Relaxed point defects in Y2O3 (C2/m)

Each is one defect in a periodic cell, named by the atoms that it adds and removes. Nearby atoms may have rearranged, and its site needn't be the most stable one. Unless it was free, the lattice is the bulk crystal's, which may come from another functional.

O in place of one Y atom (O46Y29, charge +2, atomic moments summing to 0.8 μB), loosely relaxed in r2SCAN:
75
Lattice="-5.4413 1.7446 -8.4816 1.5327 -6.9784 -8.475 -6.974 -8.7231 -0.0066" pbc="T T T"
O -5.114 -5.465 -15.355
O -9.502 -10.469 -14.557
O -5.168 -6.56 -14.582
O -9.402 -13.964 -14.432
O -7.389 -12.208 -13.763
O -7.382 -8.693 -13.755
O -4.756 -3.407 -13.762
Y -9.794 -8.698 -12.852
Y -9.634 -12.171 -12.788
Y -6.516 -10.408 -12.654
Y -2.6 -6.997 -12.697
Y -6.743 -6.939 -12.586
O -8.906 -6.971 -11.706
O -4.552 -7.001 -11.596
O -1.918 -5.198 -11.631
O -9.2 -10.41 -11.537
O -4.547 -3.565 -11.501
O -4.523 -10.423 -11.444
O -6.817 -12.145 -10.902
O -6.792 -8.73 -10.869
O -6.783 -5.251 -10.853
Y -4.543 -1.703 -10.224
Y -4.677 -12.188 -10.095
Y -4.667 -8.707 -10.094
Y -4.671 -5.286 -10.092
Y -7.903 -3.525 -9.67
Y -7.887 -10.452 -9.642
Y -7.935 -6.995 -9.633
Y -0.802 -5.162 -9.621
O -2.957 -12.197 -8.75
O -2.869 -8.642 -8.754
O -9.99 -6.98 -8.697
O -2.843 -5.369 -8.743
O -2.962 -1.793 -8.699
O -5.403 -0.236 -8.68
O -5.467 -13.768 -8.593
O -5.399 -10.435 -8.492
O -5.384 -6.973 -8.524
O -5.357 -3.54 -8.517
O -7.907 -12.196 -8.198
O -7.954 -8.72 -8.22
O -7.943 -5.248 -8.24
O -7.924 -1.804 -8.24
O -0.701 -7.124 -7.771
Y -10 -8.76 -7.352
Y -9.975 -5.192 -7.366
Y -2.976 -3.561 -7.36
Y -2.989 -10.454 -7.336
Y -3.11 -7.011 -7.244
Y -6.078 -1.795 -7.13
Y -6.133 -12.279 -6.926
Y -6.202 -8.767 -6.925
Y -6.203 -5.242 -6.92
O -4.13 -8.746 -6.098
O -4.129 -5.233 -6.114
O -4.181 -1.605 -6
O -6.383 -3.45 -5.656
O -6.405 -10.51 -5.627
O -6.392 -6.982 -5.601
O -1.997 -3.501 -5.306
O -8.934 -8.694 -5.246
O -2.102 -6.962 -5.216
Y -4.326 -3.477 -4.393
Y -4.376 -6.979 -4.31
Y -1.127 -1.785 -4.165
Y -8.081 -6.949 -4.135
Y -1.265 -5.246 -4.126
O -3.579 -5.227 -3.185
O -3.465 -1.8 -3.174
O -6.099 -10.332 -2.966
O -6.113 -7.023 -2.896
O -1.303 -3.531 -2.443
O -1.47 -0.007 -2.225
Y -6.363 -8.72 -1.429
Y -2.357 -1.858 -1.188

O in place of one Y atom (O46Y29, charge -2, atomic moments summing to 0.8 μB), loosely relaxed in r2SCAN:
75
Lattice="-5.4413 1.7446 -8.4816 1.5327 -6.9784 -8.475 -6.974 -8.7231 -0.0066" pbc="T T T"
Y -4.779 -5.247 -15.274
O -9.579 -13.983 -14.593
O -9.515 -10.427 -14.596
O -4.768 -7.056 -14.014
O -4.723 -3.409 -14.028
O -7.296 -8.714 -13.803
O -7.488 -12.199 -13.732
Y -9.696 -12.164 -12.828
Y -9.738 -8.571 -12.829
Y -2.782 -6.999 -12.824
Y -6.622 -10.47 -12.619
Y -6.645 -6.956 -12.609
O -8.946 -10.4 -11.71
O -2.018 -5.247 -11.667
O -8.742 -7.146 -11.612
O -4.551 -10.532 -11.472
O -4.555 -6.962 -11.393
O -4.466 -3.483 -11.364
O -6.848 -12.184 -10.875
O -6.775 -5.16 -10.886
O -6.708 -8.807 -10.839
Y -4.606 -8.771 -10.152
Y -4.71 -12.272 -10.113
Y -4.669 -5.257 -10.054
Y -4.726 -1.727 -10.062
Y -7.881 -10.471 -9.667
Y -0.982 -8.741 -9.665
Y -0.909 -5.257 -9.655
Y -7.874 -7.02 -9.633
Y -7.745 -3.532 -9.472
O -9.956 -7.003 -8.765
O -2.924 -5.264 -8.77
O -2.979 -1.764 -8.772
O -2.951 -12.241 -8.733
O -2.969 -8.699 -8.728
O -5.542 -3.473 -8.557
O -5.446 -13.968 -8.461
O -5.424 -10.506 -8.526
O -5.471 -6.979 -8.52
O -5.43 -0.058 -8.46
O -0.945 -7.005 -8.265
O -7.893 -12.229 -8.241
O -7.95 -8.769 -8.213
O -7.944 -5.274 -8.183
O -7.923 -1.722 -8.22
Y -2.947 -3.507 -7.352
Y -3.002 -10.485 -7.33
Y -10.015 -8.734 -7.345
Y -10.021 -5.26 -7.341
Y -2.987 -6.987 -7.171
Y -6.125 -8.719 -6.957
Y -6.142 -12.177 -6.933
Y -6.177 -5.331 -6.896
Y -6.21 -1.754 -6.89
O -4.084 -5.105 -6.329
O -4.036 -8.829 -6.198
O -4.117 -1.855 -6.103
O -6.733 -7.043 -5.786
O -6.429 -10.438 -5.608
O -6.416 -3.541 -5.617
O -1.434 -6.967 -5.52
O -1.902 -3.544 -5.288
O -9.075 -8.811 -5.239
Y -4.412 -3.542 -4.494
Y -8.166 -7.012 -4.172
Y -1.154 -1.773 -4.161
Y -0.986 -5.263 -4.149
O -3.374 -5.531 -3.902
O -3.716 -1.843 -3.167
O -6.083 -10.468 -2.931
O -6.313 -7.028 -2.891
O -3.877 -5.307 -2.684
O -1.403 -3.557 -2.43
O -1.435 -0.119 -2.412
Y -6.287 -8.713 -1.593

O in place of one Y atom (O46Y29, charge -4, atomic moments summing to 0.9 μB), loosely relaxed in r2SCAN:
75
Lattice="-5.4413 1.7446 -8.4816 1.5327 -6.9784 -8.475 -6.974 -8.7231 -0.0066" pbc="T T T"
O -9.462 -10.688 -14.557
O -4.858 -3.45 -13.961
O -4.825 -7.021 -13.936
O -7.457 -8.768 -13.757
O -8.711 -13.954 -13.729
Y -9.791 -8.728 -12.792
Y -9.979 -12.277 -12.742
Y -6.411 -10.41 -12.685
Y -6.608 -6.964 -12.689
Y -2.962 -6.937 -12.692
O -8.858 -7.012 -11.762
O -9.374 -10.502 -11.522
O -4.513 -10.431 -11.385
O -4.717 -3.494 -11.355
O -4.696 -7.078 -11.294
O -2.646 -5.228 -11.21
O -6.905 -12.135 -11.117
O -6.869 -8.848 -10.924
O -6.811 -5.224 -10.914
Y -4.673 -1.675 -10.158
Y -4.691 -12.263 -10.149
Y -4.648 -5.243 -10.035
Y -4.821 -8.772 -9.932
Y -8.004 -10.474 -9.706
Y -7.84 -6.98 -9.733
Y -7.896 -3.508 -9.655
Y -0.961 -8.751 -9.616
Y -1.034 -5.235 -9.596
O -9.882 -6.971 -9.003
O -5.783 -13.668 -8.851
O -5.749 -0.232 -8.835
O -3.003 -12.332 -8.718
O -3.018 -8.819 -8.715
O -3.031 -1.622 -8.688
O -5.418 -10.533 -8.46
O -5.418 -7.024 -8.465
O -3.045 -5.192 -8.529
O -1.063 -6.997 -8.355
O -5.397 -3.449 -8.438
O -7.87 -8.717 -8.326
O -7.853 -5.275 -8.31
O -8.024 -12.126 -8.213
O -7.993 -1.826 -8.179
O -11.33 -6.938 -7.504
Y -3.072 -10.556 -7.312
Y -3.001 -7.016 -7.315
Y -3.089 -3.402 -7.291
Y -9.844 -8.63 -7.228
Y -9.814 -5.3 -7.221
Y -6.175 -12.43 -6.994
Y -6.13 -1.505 -6.996
Y -6.292 -8.833 -6.798
Y -6.232 -5.142 -6.823
O -4.154 -8.828 -6.083
O -4.008 -1.501 -6.087
O -4.151 -5.179 -5.977
O -6.278 -10.699 -5.568
O -8.291 -8.831 -5.578
O -6.244 -6.989 -5.581
O -8.247 -5.109 -5.594
O -6.204 -3.265 -5.584
O -2.03 -3.465 -5.262
O -2.1 -6.985 -5.244
Y -8.066 -6.981 -4.287
Y -4.325 -7.002 -4.323
Y -4.273 -3.462 -4.32
Y -1.157 -5.252 -4.18
Y -1.089 -1.75 -4.136
O -3.541 -1.694 -3.211
O -3.681 -5.234 -3.092
O -6.128 -10.298 -2.911
O -6.079 -7.063 -2.903
O -1.518 0.104 -2.56
O -1.413 -3.538 -2.475
Y -6.569 -8.681 -1.252

O in place of one Y atom (O46Y29, charge -6, atomic moments summing to 0.7 μB), loosely relaxed in r2SCAN:
75
Lattice="-5.4413 1.7446 -8.4816 1.5327 -6.9784 -8.475 -6.974 -8.7231 -0.0066" pbc="T T T"
O -9.475 -10.689 -14.545
O -4.905 -3.423 -13.951
O -4.85 -7.043 -13.911
O -7.462 -8.773 -13.772
O -8.684 -13.972 -13.582
Y -9.99 -12.292 -12.794
Y -9.794 -8.736 -12.804
Y -6.414 -10.409 -12.695
Y -6.628 -6.965 -12.676
Y -2.963 -6.937 -12.706
O -8.813 -7.023 -11.832
O -9.37 -10.519 -11.555
O -4.507 -10.427 -11.387
O -4.719 -3.486 -11.364
O -4.708 -7.08 -11.275
O -2.678 -5.23 -11.169
O -6.906 -12.134 -11.115
O -6.863 -8.87 -10.953
O -6.805 -5.203 -10.948
Y -4.703 -12.272 -10.16
Y -4.666 -1.669 -10.163
Y -4.652 -5.227 -10.03
Y -4.838 -8.782 -9.924
Y -8.025 -10.499 -9.724
Y -7.809 -6.987 -9.713
Y -7.915 -3.481 -9.666
Y -0.957 -8.731 -9.619
Y -1.035 -5.243 -9.603
O -9.798 -6.99 -9.185
O -5.81 -13.647 -8.861
O -3.009 -12.329 -8.753
O -5.758 -0.246 -8.839
O -3.022 -8.819 -8.727
O -3.037 -1.624 -8.708
O -5.384 -10.551 -8.462
O -3.051 -5.184 -8.513
O -7.812 -8.802 -8.381
O -5.404 -7.018 -8.437
O -7.793 -5.196 -8.366
O -5.367 -3.428 -8.442
O -1.084 -6.994 -8.336
O -8.021 -12.129 -8.208
O -7.991 -1.813 -8.178
O -11.409 -6.909 -7.372
Y -3.079 -10.588 -7.325
Y -9.855 -8.503 -7.254
Y -3.033 -7.016 -7.308
Y -9.81 -5.416 -7.257
Y -3.088 -3.367 -7.296
Y -6.149 -12.442 -7
Y -6.108 -1.489 -6.997
Y -6.332 -8.82 -6.788
Y -6.267 -5.165 -6.807
O -4.163 -8.84 -6.112
O -4.024 -1.504 -6.063
O -4.163 -5.168 -5.984
O -6.276 -10.707 -5.575
O -8.244 -5.079 -5.574
O -6.206 -3.256 -5.594
O -8.289 -8.879 -5.548
O -6.206 -6.997 -5.547
O -2.105 -6.979 -5.257
O -2.051 -3.453 -5.249
Y -8.079 -6.989 -4.317
Y -4.326 -7.009 -4.301
Y -4.281 -3.447 -4.34
Y -1.181 -5.244 -4.174
Y -1.074 -1.744 -4.114
O -3.547 -1.695 -3.203
O -3.664 -5.22 -3.123
O -6.113 -10.307 -2.91
O -6.059 -7.066 -2.883
O -1.411 -3.528 -2.475
O -1.519 0.09 -2.513
Y -6.509 -8.678 -1.085

Y in place of one O atom (O44Y31, charge +1, atomic moments summing to 1.8 μB), loosely relaxed in r2SCAN:
75
Lattice="-5.4413 1.7446 -8.4816 1.5327 -6.9784 -8.475 -6.974 -8.7231 -0.0066" pbc="T T T"
Y -8.865 -11.959 -15.934
Y -4.784 -5.256 -15.272
O -9.575 -13.951 -14.577
O -9.636 -10.262 -14.585
O -4.762 -3.436 -14.061
O -4.734 -7.056 -14.039
O -7.183 -8.682 -13.907
O -7.551 -12.201 -13.722
Y -9.741 -12.192 -12.828
Y -9.85 -8.691 -12.833
Y -2.737 -6.95 -12.843
Y -6.662 -10.462 -12.67
Y -6.465 -6.973 -12.665
O -8.943 -10.402 -11.747
O -1.999 -5.217 -11.632
O -4.591 -10.353 -11.457
O -9.367 -6.931 -11.54
O -4.507 -6.941 -11.418
O -4.561 -3.513 -11.428
O -6.853 -5.268 -10.959
O -6.853 -12.127 -10.877
O -6.868 -8.61 -10.937
Y -4.771 -12.051 -10.11
Y -4.742 -8.653 -10.092
Y -4.714 -5.228 -10.1
Y -4.834 -1.805 -10.086
Y -7.997 -6.941 -9.765
Y -7.931 -10.408 -9.669
Y -0.936 -8.713 -9.687
Y -7.948 -3.499 -9.687
Y -0.967 -5.217 -9.605
O -3.022 -1.854 -8.854
O -3.021 -12.057 -8.832
O -3.003 -8.674 -8.757
O -3.012 -5.24 -8.717
O -5.555 -10.343 -8.567
O -10.025 -6.957 -8.647
O -5.576 -3.522 -8.568
O -5.48 -6.948 -8.536
O -5.468 -0.108 -8.504
O -7.944 -12.18 -8.278
O -0.94 -6.978 -8.267
O -7.952 -1.72 -8.299
O -8.024 -8.667 -8.185
O -8.019 -5.232 -8.203
Y -3.409 -0.207 -7.484
Y -2.977 -10.396 -7.329
Y -2.934 -6.967 -7.299
Y -2.967 -3.508 -7.32
Y -6.075 -8.717 -7.035
Y -6.08 -5.18 -7.042
Y -6.348 -1.82 -6.862
Y -6.395 -12.084 -6.774
Y -8.6 -6.93 -6.719
O -4.046 -5.263 -6.058
O -4.161 -1.901 -6.135
O -4.048 -8.634 -6.035
O -6.531 -6.945 -5.658
O -6.404 -10.272 -5.568
O -6.41 -3.596 -5.597
O -1.594 -6.989 -5.462
O -1.682 -3.471 -5.454
O -9.055 -8.679 -5.259
Y -4.388 -3.484 -4.354
Y -4.48 -6.937 -4.346
Y -1.12 -5.223 -4.181
Y -1.191 -1.69 -4.165
Y -8.184 -6.952 -3.889
O -3.512 -1.752 -3.254
O -3.6 -5.242 -3.24
O -6.136 -10.573 -2.962
O -6.145 -6.877 -2.903
O -1.442 -3.535 -2.474
O -1.323 -0.017 -2.391
Y -6.129 -8.763 -1.719

Y in place of one O atom (O44Y31, charge +3), loosely relaxed in r2SCAN:
75
Lattice="-5.4413 1.7446 -8.4816 1.5327 -6.9784 -8.475 -6.974 -8.7231 -0.0066" pbc="T T T"
Y -4.664 -5.415 -15.274
O -9.514 -14.042 -14.567
O -9.565 -10.474 -14.57
O -4.733 -7.142 -13.961
O -4.734 -3.573 -14.046
O -7.348 -12.248 -13.841
O -7.37 -8.733 -13.709
Y -9.701 -12.253 -13.175
Y -9.697 -8.775 -12.796
Y -2.705 -6.986 -12.767
Y -6.617 -10.51 -12.618
Y -6.484 -6.995 -12.619
O -8.813 -10.583 -11.752
O -1.819 -5.177 -11.713
O -9.241 -7.012 -11.496
O -4.656 -10.425 -11.39
O -11.462 -8.949 -11.397
O -4.485 -6.831 -11.366
O -4.265 -3.521 -11.255
O -6.858 -5.2 -10.958
O -6.787 -12.227 -10.824
O -6.725 -8.6 -10.814
Y -2.233 -3.481 -10.33
Y -4.545 -12.223 -10.174
Y -4.475 -8.64 -10.151
Y -4.865 -5.287 -9.902
Y -4.884 -1.755 -9.903
Y -7.928 -6.991 -9.656
Y -7.963 -3.512 -9.676
Y -0.966 -8.81 -9.646
Y -0.484 -5.516 -9.524
Y -7.359 -10.259 -9.439
O -2.855 -5.164 -8.855
O -2.861 -1.869 -8.853
O -2.973 -12.225 -8.681
O -9.909 -7.045 -8.691
O -2.94 -8.743 -8.639
O -5.404 -10.378 -8.44
O -5.29 -6.938 -8.392
O -5.457 -3.528 -8.441
O -5.32 -0.133 -8.38
O -7.822 -12.249 -8.334
O -7.861 -5.256 -8.28
O -0.89 -7.102 -8.193
O -7.881 -1.795 -8.222
O -7.854 -8.666 -8.105
Y -9.893 -5.277 -7.395
Y -2.96 -10.485 -7.266
Y -9.951 -8.803 -7.306
Y -2.936 -6.967 -7.283
Y -2.882 -3.532 -7.185
Y -6.014 -8.65 -6.878
Y -6.181 -5.248 -6.865
Y -6.154 -1.839 -6.868
Y -6.282 -12.171 -6.771
O -3.976 -8.656 -5.982
O -3.995 -5.213 -6.022
O -4 -1.89 -6.044
O -6.259 -10.357 -5.531
O -6.326 -6.961 -5.536
O -6.371 -3.548 -5.54
O -1.476 -3.529 -5.457
O -1.659 -6.992 -5.372
O -8.951 -8.795 -5.209
Y -4.372 -7.008 -4.285
Y -4.447 -3.506 -4.285
Y -8.124 -7.006 -4.172
Y -0.983 -5.283 -4.17
Y -1.012 -1.778 -4.15
O -3.902 -5.245 -3.015
O -3.832 -1.78 -3.004
O -6.158 -7.059 -2.909
O -1.427 -3.581 -2.486
O -1.283 -0.2 -2.364
Y -6.014 -8.877 -1.711

Y in place of one O atom (O44Y31, charge +5), loosely relaxed in r2SCAN:
75
Lattice="-5.4413 1.7446 -8.4816 1.5327 -6.9784 -8.475 -6.974 -8.7231 -0.0066" pbc="T T T"
O -6.514 -8.712 -16.582
Y -4.342 -5.241 -15.431
O -9.568 -10.707 -14.615
O -9.415 -14.031 -14.506
O -5.096 -6.974 -14.218
O -4.836 -3.691 -14.036
O -7.516 -8.665 -13.674
Y -9.806 -12.229 -12.803
Y -9.726 -8.688 -12.788
Y -2.726 -6.983 -12.741
Y -6.494 -10.396 -12.621
Y -6.489 -6.968 -12.288
O -1.863 -5.212 -11.786
O -9.202 -10.458 -11.59
O -8.957 -6.976 -11.601
O -4.449 -6.952 -11.37
O -4.535 -3.547 -11.423
O -4.481 -10.442 -11.349
O -6.84 -12.133 -10.986
O -6.684 -8.703 -10.869
O -6.789 -5.25 -10.894
Y -4.57 -1.737 -10.227
Y -4.799 -12.206 -10.092
Y -4.586 -8.698 -9.989
Y -4.742 -5.166 -9.996
Y -0.909 -5.136 -9.781
Y -7.945 -10.423 -9.715
Y -7.885 -3.479 -9.653
Y -7.932 -6.983 -9.583
O -9.997 -7.023 -8.673
O -2.885 -5.256 -8.724
O -3.026 -1.686 -8.704
O -2.611 -8.263 -8.629
O -5.709 0.079 -8.573
O -5.769 -14.064 -8.532
O -5.294 -10.461 -8.514
O -5.447 -6.96 -8.511
O -5.502 -3.464 -8.547
O -7.909 -12.132 -8.351
O -7.857 -8.745 -8.28
O -7.891 -5.237 -8.284
Y -3.442 -10.845 -7.407
Y -9.796 -8.75 -7.26
Y -3.642 -6.726 -7.3
Y -9.839 -5.306 -7.289
Y -2.911 -3.448 -7.332
Y -5.943 -1.766 -7.11
Y -6.421 -12.369 -6.803
Y -6.283 -8.761 -6.801
Y -6.405 -5.081 -6.731
Y -1.686 -8.831 -6.617
O -4.034 -8.819 -6.252
O -4.161 -4.961 -6.099
O -3.985 -1.639 -6.031
O -6.198 -10.562 -5.59
O -6.108 -6.938 -5.59
O -8.442 -8.714 -5.455
O -8.465 -5.191 -5.487
O -1.55 -3.525 -5.508
O -6.356 -3.241 -5.549
O -2.055 -7.046 -5.362
Y -4.355 -3.447 -4.344
Y -4.249 -6.958 -4.209
Y -8.001 -6.948 -4.201
Y -1.154 -5.283 -4.16
Y -1.024 -1.78 -4.23
O -3.444 -5.186 -3.244
O -3.465 -1.758 -3.238
O -6.102 -10.387 -2.955
O -6.087 -6.966 -2.916
O -1.302 -3.527 -2.449
O -1.428 0.013 -2.315
Y -6.266 -8.704 -1.591
Y -2.326 -1.839 -1.357
O -4.55 -5.41 -0.35

Y in place of one O atom (O44Y31, charge -1, atomic moments summing to 1.6 μB), loosely relaxed in r2SCAN:
75
Lattice="-5.4413 1.7446 -8.4816 1.5327 -6.9784 -8.475 -6.974 -8.7231 -0.0066" pbc="T T T"
Y -4.729 -5.251 -15.248
O -9.545 -13.994 -14.603
O -9.439 -10.378 -14.524
O -4.749 -7.107 -13.987
O -4.695 -3.413 -14.042
O -7.391 -12.166 -13.755
O -7.386 -8.608 -13.714
Y -2.691 -7.002 -13.053
Y -9.649 -12.196 -12.821
Y -9.767 -8.66 -12.817
Y -6.558 -10.4 -12.63
Y -6.452 -6.971 -12.587
O -1.788 -5.241 -11.808
O -8.975 -10.431 -11.634
O -9.161 -6.92 -11.512
O -4.465 -10.172 -11.433
O -11.499 -8.919 -11.412
O -4.433 -3.584 -11.374
O -4.297 -6.89 -11.269
O -6.847 -5.209 -10.961
O -6.649 -11.936 -10.919
O -6.797 -8.615 -10.889
Y -4.453 -11.968 -10.172
Y -2.186 -6.772 -10.194
Y -4.602 -1.845 -10.055
Y -4.785 -8.658 -9.908
Y -4.844 -5.176 -9.94
Y -7.878 -10.464 -9.67
Y -7.95 -3.51 -9.653
Y -7.888 -6.971 -9.62
Y -6.962 -13.731 -9.484
O -2.832 -8.589 -8.782
O -2.939 -12.169 -8.651
O -9.901 -6.993 -8.73
O -3.048 -5.315 -8.669
O -2.903 -1.816 -8.72
O -5.583 -6.94 -8.495
O -5.39 -0.183 -8.487
O -5.273 -10.299 -8.388
O -5.394 -3.506 -8.436
O -0.855 -6.882 -8.314
O -7.837 -12.185 -8.183
O -7.89 -8.744 -8.238
O -7.904 -5.215 -8.23
O -7.888 -1.845 -8.13
Y -9.952 -8.747 -7.397
Y -2.973 -10.385 -7.294
Y -9.974 -5.232 -7.321
Y -2.887 -3.551 -7.296
Y -2.857 -6.967 -7.141
Y -6.038 -12.122 -6.9
Y -6.148 -5.208 -6.907
Y -6.094 -1.816 -6.903
Y -6.228 -8.679 -6.805
O -4.008 -1.807 -6.109
O -4.074 -8.6 -6.035
O -4.034 -5.29 -5.986
O -6.345 -10.471 -5.579
O -6.413 -6.851 -5.569
O -6.33 -3.515 -5.553
O -8.858 -8.729 -5.393
O -1.477 -6.976 -5.408
O -1.914 -3.526 -5.216
Y -4.533 -6.979 -4.265
Y -4.226 -3.426 -4.31
Y -8.14 -6.988 -4.17
Y -0.957 -5.214 -4.148
Y -1.084 -1.703 -4.12
O -3.346 -1.658 -3.192
O -3.865 -5.209 -3.003
O -6.248 -6.861 -2.777
O -1.309 -3.654 -2.361
O -1.276 -0.051 -2.377
Y -6.044 -8.799 -1.755
Y -2.063 -1.918 -1.02

Y in place of one O atom (O44Y31, charge -3, atomic moments summing to 2 μB), loosely relaxed in r2SCAN:
75
Lattice="-5.4413 1.7446 -8.4816 1.5327 -6.9784 -8.475 -6.974 -8.7231 -0.0066" pbc="T T T"
Y -8.67 -12.145 -15.877
Y -4.841 -5.201 -15.207
O -9.681 -13.958 -14.569
O -9.491 -10.433 -14.603
O -4.829 -7.058 -14.071
O -4.826 -3.366 -14.037
O -7.32 -8.788 -13.778
O -7.622 -12.31 -13.72
Y -9.743 -12.206 -12.832
Y -9.699 -8.699 -12.813
Y -2.799 -6.969 -12.838
Y -6.474 -10.64 -12.7
Y -6.592 -7.013 -12.627
O -8.975 -10.474 -11.652
O -8.858 -6.968 -11.692
O -4.584 -6.913 -11.476
O -2.094 -5.231 -11.543
O -4.544 -10.356 -11.444
O -4.558 -3.479 -11.435
O -6.783 -5.219 -10.859
O -6.773 -12.137 -10.782
O -6.772 -8.698 -10.823
Y -4.609 -12.128 -10.197
Y -4.605 -8.644 -10.137
Y -4.643 -5.23 -10.096
Y -4.689 -1.775 -10.102
Y -7.838 -10.427 -9.661
Y -0.984 -8.752 -9.728
Y -7.82 -6.975 -9.667
Y -0.912 -5.22 -9.577
Y -7.832 -3.535 -9.62
O -2.936 -12.204 -8.775
O -2.941 -1.804 -8.786
O -2.975 -8.73 -8.682
O -9.885 -7.007 -8.696
O -2.954 -5.204 -8.687
O -5.365 -10.528 -8.55
O -5.313 -6.953 -8.648
O -5.496 -3.447 -8.61
O -5.346 -0.071 -8.459
O -5.431 -14.009 -8.408
O -0.934 -7.013 -8.262
O -7.922 -1.735 -8.267
O -7.892 -12.198 -8.203
O -7.903 -8.747 -8.092
O -7.917 -5.251 -8.099
Y -10.183 -8.846 -7.383
Y -2.929 -10.487 -7.307
Y -2.941 -6.973 -7.275
Y -2.903 -3.475 -7.26
Y -6.113 -12.171 -6.975
Y -5.896 -8.767 -7.018
Y -5.94 -5.186 -6.951
Y -6.192 -1.751 -6.962
Y -8.138 -7.008 -6.506
O -4.103 -1.815 -6.124
O -3.933 -8.719 -6.027
O -3.911 -5.23 -6.037
O -6.343 -3.407 -5.653
O -6.258 -10.541 -5.598
O -1.564 -6.954 -5.444
O -1.896 -3.383 -5.256
O -9.171 -8.699 -5.229
Y -4.363 -3.527 -4.358
Y -4.49 -6.958 -4.313
Y -0.965 -1.578 -4.229
Y -1.154 -5.16 -4.135
Y -8.116 -6.984 -3.781
O -3.498 -5.23 -3.154
O -3.79 -1.724 -3.073
O -5.984 -10.471 -2.889
O -5.985 -7.089 -2.695
O -1.353 -3.449 -2.409
O -1.36 -0.126 -2.347
Y -6.262 -8.802 -1.468

Y in place of one O atom (O44Y31, charge +2, atomic moments summing to 0.9 μB), relaxed in r2SCAN:
75
Lattice="-5.4413 1.7446 -8.4816 1.5327 -6.9784 -8.475 -6.974 -8.7231 -0.0066" pbc="T T T"
Y -8.902 -11.96 -15.94
Y -4.801 -5.239 -15.278
O -9.556 -13.966 -14.615
O -9.62 -10.25 -14.576
O -4.745 -3.426 -14.065
O -7.068 -8.694 -13.962
O -4.706 -7.035 -14.047
O -7.532 -12.253 -13.708
Y -9.736 -12.187 -12.817
Y -9.878 -8.693 -12.826
Y -2.729 -6.942 -12.834
Y -6.65 -10.464 -12.67
Y -6.439 -6.972 -12.683
O -8.924 -10.398 -11.755
O -2.005 -5.204 -11.616
O -4.599 -10.345 -11.46
O -9.396 -6.935 -11.53
O -4.506 -6.94 -11.422
O -4.567 -3.516 -11.435
O -6.865 -5.283 -10.953
O -6.84 -12.138 -10.878
O -6.875 -8.6 -10.941
Y -4.753 -12.039 -10.103
Y -4.733 -8.648 -10.092
Y -4.708 -5.231 -10.106
Y -4.859 -1.822 -10.094
Y -8.002 -6.949 -9.795
Y -7.928 -10.4 -9.667
Y -0.94 -8.715 -9.69
Y -7.946 -3.51 -9.686
Y -0.99 -5.207 -9.586
O -3.034 -1.841 -8.859
O -3.008 -12.069 -8.816
O -2.997 -8.688 -8.756
O -10.024 -6.965 -8.654
O -3.021 -5.233 -8.705
O -5.57 -10.335 -8.575
O -5.584 -3.535 -8.57
O -5.437 -6.957 -8.521
O -5.472 -0.086 -8.525
O -7.951 -12.165 -8.277
O -0.946 -6.979 -8.279
O -7.939 -1.729 -8.32
O -8.037 -8.634 -8.168
O -8.014 -5.29 -8.171
Y -3.491 -0.218 -7.529
Y -2.958 -10.398 -7.323
Y -2.938 -6.974 -7.303
Y -2.97 -3.502 -7.317
Y -6.052 -5.189 -7.054
Y -6.068 -8.707 -7.039
Y -6.394 -12.073 -6.78
Y -6.396 -1.832 -6.822
Y -8.677 -6.959 -6.688
O -4.161 -1.883 -6.147
O -4.039 -8.645 -6.018
O -4.036 -5.273 -6.048
O -6.58 -6.931 -5.678
O -6.417 -10.256 -5.572
O -6.399 -3.629 -5.592
O -1.569 -6.988 -5.473
O -1.675 -3.466 -5.457
O -9.043 -8.623 -5.217
Y -4.471 -6.933 -4.34
Y -4.386 -3.484 -4.348
Y -1.113 -5.221 -4.193
Y -1.195 -1.698 -4.167
Y -8.148 -6.936 -3.833
O -3.506 -1.746 -3.26
O -3.625 -5.244 -3.218
O -6.156 -10.58 -2.963
O -6.138 -6.874 -2.903
O -1.453 -3.544 -2.486
O -1.316 0.007 -2.404
Y -6.134 -8.764 -1.722

Y in place of one O atom (O44Y31, charge +4, atomic moments summing to 0.6 μB), loosely relaxed in r2SCAN:
75
Lattice="-5.4413 1.7446 -8.4816 1.5327 -6.9784 -8.475 -6.974 -8.7231 -0.0066" pbc="T T T"
O -6.463 -8.673 -16.566
Y -4.374 -5.22 -15.498
O -9.553 -10.618 -14.614
O -9.42 -14.022 -14.511
O -5.049 -6.973 -14.195
O -4.816 -3.67 -14.058
O -7.476 -8.628 -13.675
Y -9.795 -12.234 -12.812
Y -9.712 -8.7 -12.818
Y -2.78 -6.972 -12.776
Y -6.52 -10.406 -12.63
Y -6.511 -6.97 -12.281
O -1.894 -5.237 -11.755
O -9.1 -10.471 -11.64
O -8.986 -6.977 -11.583
O -4.496 -10.465 -11.36
O -4.476 -6.954 -11.361
O -4.54 -3.516 -11.428
O -6.833 -12.171 -10.981
O -6.725 -8.712 -10.865
O -6.794 -5.235 -10.875
Y -4.599 -1.718 -10.181
Y -4.801 -12.243 -10.086
Y -4.64 -8.729 -10.017
Y -4.742 -5.152 -10.013
Y -7.924 -10.452 -9.703
Y -0.892 -5.192 -9.738
Y -7.875 -3.452 -9.655
Y -7.932 -6.967 -9.573
O -2.901 -5.259 -8.767
O -9.971 -6.994 -8.675
O -2.989 -1.724 -8.713
O -5.63 -14.017 -8.551
O -2.845 -8.558 -8.64
O -5.51 0.017 -8.571
O -5.364 -10.487 -8.507
O -5.457 -6.927 -8.486
O -5.492 -3.459 -8.546
O -7.899 -12.184 -8.334
O -7.87 -8.741 -8.281
O -7.907 -5.206 -8.276
Y -3.434 -10.731 -7.478
Y -3.583 -6.756 -7.369
Y -9.835 -8.743 -7.284
Y -9.874 -5.258 -7.3
Y -2.901 -3.467 -7.325
Y -5.939 -1.768 -7.086
Y -6.38 -12.33 -6.802
Y -6.313 -8.738 -6.777
Y -6.393 -5.104 -6.745
Y -1.646 -8.769 -6.615
O -4.055 -8.765 -6.18
O -4.144 -5.029 -6.112
O -3.97 -1.673 -6.03
O -6.227 -10.537 -5.58
O -6.177 -6.928 -5.569
O -8.478 -8.716 -5.458
O -8.524 -5.188 -5.475
O -1.58 -3.516 -5.477
O -6.345 -3.275 -5.548
O -2.046 -7.066 -5.276
Y -4.253 -6.97 -4.256
Y -4.344 -3.455 -4.333
Y -8.029 -6.951 -4.187
Y -1.145 -5.275 -4.171
Y -1.043 -1.763 -4.195
O -3.424 -5.189 -3.261
O -3.493 -1.73 -3.221
O -6.069 -10.423 -2.968
O -6.071 -6.969 -2.929
O -1.325 -3.48 -2.412
O -1.38 -0.009 -2.343
Y -6.196 -8.722 -1.633
Y -2.375 -1.794 -1.306
O -4.53 -5.339 -0.36
